Relaxed crystal structures

ScRhTe (F-43m), relaxed in r2SCAN:
{"group": "F-43m", "cell": {"a": 6.276}, "sites": [["Sc", "4a", 0, 0, 0], ["Te", "4b", 0.5, 0.5, 0.5], ["Rh", "4c", 0.25, 0.25, 0.25]]}

ScIrTe (F-43m), relaxed in r2SCAN:
{"group": "F-43m", "cell": {"a": 6.302}, "sites": [["Sc", "4a", 0, 0, 0], ["Te", "4b", 0.5, 0.5, 0.5], ["Ir", "4c", 0.25, 0.25, 0.25]]}

ScRhTe (F-43m), relaxed in r2SCANh:
{"group": "F-43m", "cell": {"a": 6.259}, "sites": [["Sc", "4a", 0, 0, 0], ["Te", "4b", 0.5, 0.5, 0.5], ["Rh", "4c", 0.25, 0.25, 0.25]]}

ScRhTe (P63mc), relaxed in r2SCAN:
{"group": "P6_3mc", "cell": {"a": 4.37, "c": 7.274}, "sites": [["Sc", "2a", 0, 0, 0], ["Te", "2b", "1/3", "2/3", 0.2658], ["Rh", "2b", "1/3", "2/3", 0.6337]]}

Sc2RuTe2 (I-42d), relaxed in r2SCAN:
{"group": "I-42d", "cell": {"a": 6.153, "c": 12.337}, "sites": [["Ru", "4a", 0, 0, 0], ["Te", "8d", 0.2581, 0.25, 0.125], ["Sc", "8d", 0.7441, 0.25, 0.125]]}

ScRhTe (P63mc), relaxed in r2SCAN:
{"group": "P6_3mc", "cell": {"a": 4.422, "c": 36.355}, "sites": [["Te", "2b", "1/3", "2/3", 0.5], ["Te", "2a", 0, 0, 0.0993], ["Te", "2b", "1/3", "2/3", 0.1994], ["Te", "2b", "1/3", "2/3", 0.7993], ["Te", "2a", 0, 0, 0.3993], ["Rh", "2b", "1/3", "2/3", 0.5749], ["Rh", "2a", 0, 0, 0.1743], ["Rh", "2b", "1/3", "2/3", 0.2742], ["Rh", "2b", "1/3", "2/3", 0.8741], ["Rh", "2a", 0, 0, 0.4724], ["Sc", "2b", "1/3", "2/3", 0.0478], ["Sc", "2b", "1/3", "2/3", 0.6493], ["Sc", "2a", 0, 0, 0.2491], ["Sc", "2b", "1/3", "2/3", 0.3492], ["Sc", "2b", "1/3", "2/3", 0.9489]]}

ScRhTe (P63mc), relaxed in r2SCAN:
{"group": "P6_3mc", "cell": {"a": 4.41, "c": 7.747}, "sites": [["Te", "2a", 0, 0, 0], ["Sc", "2b", "1/3", "2/3", 0.2295], ["Rh", "2b", "1/3", "2/3", 0.576]]}

BaSc2Te4 (Pnma), relaxed in r2SCAN:
{"group": "Pnma", "cell": {"a": 13.431, "b": 4.31, "c": 15.676}, "sites": [["Ba", "4c", 0.7624, 0.25, 0.6713], ["Sc", "4c", 0.4195, 0.25, 0.0966], ["Sc", "4c", 0.4437, 0.25, 0.6099], ["Te", "4c", 0.2027, 0.25, 0.1503], ["Te", "4c", 0.121, 0.25, 0.4739], ["Te", "4c", 0.5286, 0.25, 0.7847], ["Te", "4c", 0.4128, 0.25, 0.4265]]}
